Relaxed structures from a DFT study of SiH3OC(CH3)(CHC(CH3)(O)) adsorbed on Co(0001)

They can include metastable forms and reference structures, such as a clean host or a free molecule. Learned potentials proposed many of the starting structures, and made any amorphous part.

A slab (C5Co64H10O2Si, net moment 103.8 μB), relaxed in rev-vdW-DF2 with the first 32 atoms held:
82
Lattice="9.913 0 0 -4.9565 8.5849 0 0 0 27.5" pbc="T T F"
Co 0 1.431 6
Co 2.478 1.431 6
Co 4.957 1.431 6
Co 7.435 1.431 6
Co -1.239 3.577 6
Co 1.239 3.577 6
Co 3.717 3.577 6
Co 6.196 3.577 6
Co -2.478 5.723 6
Co 0 5.723 6
Co 2.478 5.723 6
Co 4.957 5.723 6
Co -3.717 7.87 6
Co -1.239 7.87 6
Co 1.239 7.87 6
Co 3.717 7.87 6
Co 1.239 0.715 8.001
Co 3.717 0.715 8.001
Co 6.196 0.715 8.001
Co 8.674 0.715 8.001
Co 0 2.862 8.001
Co 2.478 2.862 8.001
Co 4.957 2.862 8.001
Co 7.435 2.862 8.001
Co -1.239 5.008 8.001
Co 1.239 5.008 8.001
Co 3.717 5.008 8.001
Co 6.196 5.008 8.001
Co -2.478 7.154 8.001
Co 0 7.154 8.001
Co 2.478 7.154 8.001
Co 4.957 7.154 8.001
Co 0.007 1.422 10.035
Co 2.487 1.427 10.034
Co 4.968 1.425 10.035
Co 7.444 1.425 10.041
Co -1.232 3.569 10.033
Co 1.249 3.571 10.036
Co 3.727 3.572 10.039
Co 6.207 3.572 10.037
Co 0.013 5.717 10.029
Co 2.489 5.718 10.039
Co 4.965 5.718 10.036
Co 1.249 7.866 10.037
Co 3.728 7.867 10.035
Co -2.47 5.739 10.06
Co -3.691 7.854 10.061
Co -1.247 7.854 10.06
Co 1.238 0.731 11.966
Co 3.737 0.733 11.963
Co 6.206 0.715 11.984
Co 8.678 0.711 11.98
Co 0.008 2.857 11.977
Co 2.486 2.863 11.982
Co 4.964 2.859 11.985
Co 7.441 2.853 11.983
Co -1.219 4.979 11.954
Co 1.253 5.001 11.977
Co 3.721 5.002 11.986
Co 6.192 4.988 11.971
Co 4.942 7.146 11.967
Co 0.032 7.152 11.964
Co 2.488 7.151 11.985
Co -2.483 7.157 12.127
O -2.152 7.009 14.065
H 1.697 0.858 14.517
H -4.484 8.183 14.695
H 0.238 5.831 14.781
H -1.229 4.878 14.94
C 1.385 0.009 15.161
C -2.494 7.558 15.151
C -0.398 5.306 15.519
H 0.193 4.508 15.984
H 1.154 0.385 16.166
C -1.838 7.226 16.388
C -0.887 6.253 16.555
H -2.14 7.816 17.255
O -0.292 6.069 17.758
H -0.044 8.424 18.827
Si -0.431 7.021 19.136
H -1.827 6.983 19.657
H 0.506 6.392 20.098

A slab (C5Co64H10O2Si, net moment 101.9 μB), relaxed in rev-vdW-DF2 with the first 32 atoms held:
82
Lattice="9.913 0 0 -4.9565 8.5849 0 0 0 27.5" pbc="T T F"
Co 0 1.431 6
Co 2.478 1.431 6
Co 4.957 1.431 6
Co 7.435 1.431 6
Co -1.239 3.577 6
Co 1.239 3.577 6
Co 3.717 3.577 6
Co 6.196 3.577 6
Co -2.478 5.723 6
Co 0 5.723 6
Co 2.478 5.723 6
Co 4.957 5.723 6
Co -3.717 7.87 6
Co -1.239 7.87 6
Co 1.239 7.87 6
Co 3.717 7.87 6
Co 1.239 0.715 8.001
Co 3.717 0.715 8.001
Co 6.196 0.715 8.001
Co 8.674 0.715 8.001
Co 0 2.862 8.001
Co 2.478 2.862 8.001
Co 4.957 2.862 8.001
Co 7.435 2.862 8.001
Co -1.239 5.008 8.001
Co 1.239 5.008 8.001
Co 3.717 5.008 8.001
Co 6.196 5.008 8.001
Co -2.478 7.154 8.001
Co 0 7.154 8.001
Co 2.478 7.154 8.001
Co 4.957 7.154 8.001
Co 0.006 1.427 10.042
Co 2.483 1.43 10.045
Co 4.955 1.418 10.028
Co 7.442 1.427 10.028
Co -1.237 3.58 10.035
Co 1.244 3.575 10.035
Co 3.723 3.575 10.036
Co 6.2 3.575 10.027
Co -2.473 5.725 10.035
Co 0.007 5.719 10.024
Co 2.48 5.726 10.037
Co 4.959 5.723 10.032
Co -3.717 7.868 10.041
Co -1.241 7.881 10.025
Co 3.716 7.87 10.049
Co 1.245 7.866 10.058
Co 1.247 0.712 11.978
Co 3.727 0.723 11.99
Co 8.695 0.737 11.997
Co 6.204 0.778 12.034
Co 0.011 2.87 11.972
Co 2.487 2.859 11.974
Co 4.961 2.861 11.962
Co 7.443 2.886 11.983
Co -1.245 4.988 11.986
Co 1.24 4.991 11.968
Co 3.737 4.986 11.972
Co 6.194 5 11.962
Co -0.06 7.12 12.001
Co -2.493 7.157 11.989
Co 4.977 7.155 11.975
Co 2.559 7.091 12.064
H 7.334 1.498 13.013
H -1.209 6.446 12.987
Si 1.205 7.824 13.632
H 2.762 7.051 13.656
H 3.221 3.445 14.637
H 5.09 1.703 15.04
O 0.925 7.879 15.265
C 4.348 1.073 15.538
C 3.056 3.229 15.711
H -1.382 6.546 15.708
C -0.287 8.36 15.746
C 3.088 1.733 15.944
H 2.088 3.639 16.021
H 3.873 3.727 16.258
O 2.119 1.145 16.416
C -1.074 7.313 16.441
H -1.964 7.74 16.91
H -0.435 6.808 17.182

A slab (C5Co64H10O2Si, net moment 103.8 μB), relaxed in rev-vdW-DF2 with the first 32 atoms held:
82
Lattice="9.913 0 0 -4.9565 8.5849 0 0 0 27.5" pbc="T T F"
Co 0 1.431 6
Co 2.478 1.431 6
Co 4.957 1.431 6
Co 7.435 1.431 6
Co -1.239 3.577 6
Co 1.239 3.577 6
Co 3.717 3.577 6
Co 6.196 3.577 6
Co -2.478 5.723 6
Co 0 5.723 6
Co 2.478 5.723 6
Co 4.957 5.723 6
Co -3.717 7.87 6
Co -1.239 7.87 6
Co 1.239 7.87 6
Co 3.717 7.87 6
Co 1.239 0.715 8.001
Co 3.717 0.715 8.001
Co 6.196 0.715 8.001
Co 8.674 0.715 8.001
Co 0 2.862 8.001
Co 2.478 2.862 8.001
Co 4.957 2.862 8.001
Co 7.435 2.862 8.001
Co -1.239 5.008 8.001
Co 1.239 5.008 8.001
Co 3.717 5.008 8.001
Co 6.196 5.008 8.001
Co -2.478 7.154 8.001
Co 0 7.154 8.001
Co 2.478 7.154 8.001
Co 4.957 7.154 8.001
Co 0.009 1.421 10.036
Co 2.491 1.427 10.039
Co 4.965 1.422 10.033
Co 7.445 1.426 10.039
Co -1.231 3.571 10.036
Co 1.248 3.565 10.027
Co 3.728 3.586 10.049
Co 6.207 3.571 10.034
Co -2.47 5.721 10.034
Co 0.004 5.721 10.028
Co 4.958 5.713 10.049
Co -3.703 7.868 10.035
Co -1.227 7.868 10.037
Co 2.497 5.726 10.061
Co 1.263 7.858 10.056
Co 3.716 7.859 10.055
Co 1.205 4.978 11.933
Co 1.251 0.721 11.988
Co 3.731 0.714 11.981
Co 6.201 0.716 11.981
Co 8.681 0.72 11.979
Co 2.478 2.845 11.972
Co -0.003 2.852 11.977
Co 4.966 2.853 11.967
Co 7.441 2.857 11.982
Co -1.243 5.002 11.977
Co 6.215 5.004 11.968
Co -2.462 7.152 11.983
Co -0.013 7.152 11.97
Co 5.007 7.174 11.957
Co 3.727 5 12.051
Co 2.484 7.163 12.075
O 2.889 5.963 13.757
H 5.341 3.623 14.347
H 0.264 6.476 14.465
H 1.392 1.426 14.763
C 2.187 5.607 14.779
H 4.912 5.206 15.048
C 4.896 4.126 15.232
C 1.085 6.515 15.215
H 1.441 7.557 15.22
C 2.365 4.343 15.415
C 3.529 3.613 15.49
O 3.53 2.345 15.94
H 1.478 3.947 15.921
Si 2.22 1.273 15.992
H 5.537 3.872 16.09
H -2.099 8.522 16.103
H 0.683 6.242 16.199
H 1.415 1.572 17.215

A slab (C5Co64H10O2Si, net moment 102.6 μB), relaxed in rev-vdW-DF2 with the first 32 atoms held:
82
Lattice="9.913 0 0 -4.9565 8.5849 0 0 0 27.5" pbc="T T F"
Co 0 1.431 6
Co 2.478 1.431 6
Co 4.957 1.431 6
Co 7.435 1.431 6
Co -1.239 3.577 6
Co 1.239 3.577 6
Co 3.717 3.577 6
Co 6.196 3.577 6
Co -2.478 5.723 6
Co 0 5.723 6
Co 2.478 5.723 6
Co 4.957 5.723 6
Co -3.717 7.87 6
Co -1.239 7.87 6
Co 1.239 7.87 6
Co 3.717 7.87 6
Co 1.239 0.715 8.001
Co 3.717 0.715 8.001
Co 6.196 0.715 8.001
Co 8.674 0.715 8.001
Co 0 2.862 8.001
Co 2.478 2.862 8.001
Co 4.957 2.862 8.001
Co 7.435 2.862 8.001
Co -1.239 5.008 8.001
Co 1.239 5.008 8.001
Co 3.717 5.008 8.001
Co 6.196 5.008 8.001
Co -2.478 7.154 8.001
Co 0 7.154 8.001
Co 2.478 7.154 8.001
Co 4.957 7.154 8.001
Co -0.006 1.423 10.033
Co 2.484 1.426 10.017
Co 4.957 1.432 10.021
Co 7.451 1.428 10.043
Co 1.24 3.569 10.02
Co 3.719 3.589 10.048
Co 6.201 3.572 10.029
Co -2.476 5.715 10.032
Co -0.013 5.721 10.024
Co -3.717 7.857 10.037
Co -1.241 7.87 10.023
Co 1.248 7.864 10.032
Co 3.725 7.869 10.043
Co -1.228 3.587 10.057
Co 2.493 5.73 10.054
Co 4.941 5.717 10.072
Co 1.22 5.027 11.911
Co -0.005 7.178 11.943
Co 1.285 0.711 11.956
Co 3.73 0.711 11.957
Co 6.165 0.743 11.95
Co 8.657 0.751 12.025
Co 0.013 2.841 12.033
Co 2.5 2.836 11.958
Co 4.969 2.861 11.965
Co 7.438 2.856 11.98
Co 6.185 4.992 11.965
Co 5.019 7.132 12.014
Co -2.473 7.157 11.965
Co 2.433 7.161 12.022
Co -1.276 5.046 12.078
Co 3.677 4.968 12.106
H 1.17 2.117 12.963
O 3.864 7.87 13.459
H -1.349 5.418 13.636
Si -0.335 4.042 13.862
C 2.848 7.091 13.974
C 3.274 5.699 14.229
O 1.066 4.918 14.459
H 4.323 5.558 14.518
H 6.693 0.24 14.6
C 2.383 4.68 14.564
H 2.282 2.538 14.84
C 1.952 7.805 14.953
H 3.889 3.256 15.146
H -0.92 3.54 15.147
H 1.007 7.265 15.09
C 2.808 3.416 15.242
H 2.463 7.873 15.932
H 2.548 3.493 16.313

A slab (C5Co64H10O2Si, net moment 103.8 μB), relaxed in rev-vdW-DF2 with the first 32 atoms held:
82
Lattice="9.913 0 0 -4.9565 8.5849 0 0 0 27.5" pbc="T T F"
Co 0 1.431 6
Co 2.478 1.431 6
Co 4.957 1.431 6
Co 7.435 1.431 6
Co -1.239 3.577 6
Co 1.239 3.577 6
Co 3.717 3.577 6
Co 6.196 3.577 6
Co -2.478 5.723 6
Co 0 5.723 6
Co 2.478 5.723 6
Co 4.957 5.723 6
Co -3.717 7.87 6
Co -1.239 7.87 6
Co 1.239 7.87 6
Co 3.717 7.87 6
Co 1.239 0.715 8.001
Co 3.717 0.715 8.001
Co 6.196 0.715 8.001
Co 8.674 0.715 8.001
Co 0 2.862 8.001
Co 2.478 2.862 8.001
Co 4.957 2.862 8.001
Co 7.435 2.862 8.001
Co -1.239 5.008 8.001
Co 1.239 5.008 8.001
Co 3.717 5.008 8.001
Co 6.196 5.008 8.001
Co -2.478 7.154 8.001
Co 0 7.154 8.001
Co 2.478 7.154 8.001
Co 4.957 7.154 8.001
Co 0.008 1.426 10.039
Co 2.484 1.426 10.03
Co 7.446 1.425 10.035
Co -1.23 3.573 10.034
Co 1.249 3.574 10.038
Co -2.468 5.715 10.033
Co 0.009 5.717 10.041
Co 2.485 5.715 10.037
Co 4.965 5.72 10.034
Co -3.709 7.864 10.036
Co -1.228 7.862 10.033
Co 1.246 7.863 10.036
Co 3.725 7.864 10.04
Co 4.968 1.447 10.061
Co 3.743 3.563 10.063
Co 6.187 3.561 10.059
Co 1.239 0.708 11.978
Co 3.711 0.688 11.954
Co 6.215 0.692 11.968
Co 8.684 0.709 11.987
Co 0.005 2.858 11.985
Co 2.461 2.86 11.966
Co 7.464 2.854 11.964
Co -1.231 5.005 11.979
Co 1.243 5.006 11.988
Co 3.711 5.024 11.968
Co 6.208 5.02 11.964
Co -2.474 7.148 11.976
Co 0.005 7.145 11.981
Co 2.484 7.15 11.985
Co 4.962 7.155 11.981
Co 4.969 2.864 12.131
O 4.78 2.606 14.078
H 6.941 4.145 14.617
H 5.49 5.15 14.587
H 4.152 0.185 14.863
H 2.749 1.238 14.851
C 5.15 3.126 15.168
C 6.002 4.355 15.163
C 3.374 0.619 15.514
H -2.188 8.398 15.945
H 6.237 4.724 16.17
C 4.765 2.553 16.43
C 3.983 1.439 16.596
H 5.141 3.065 17.317
O 3.691 0.978 17.835
Si 4.204 1.586 19.316
H 5.69 1.554 19.397
H 3.717 2.981 19.499
H 3.59 0.67 20.307
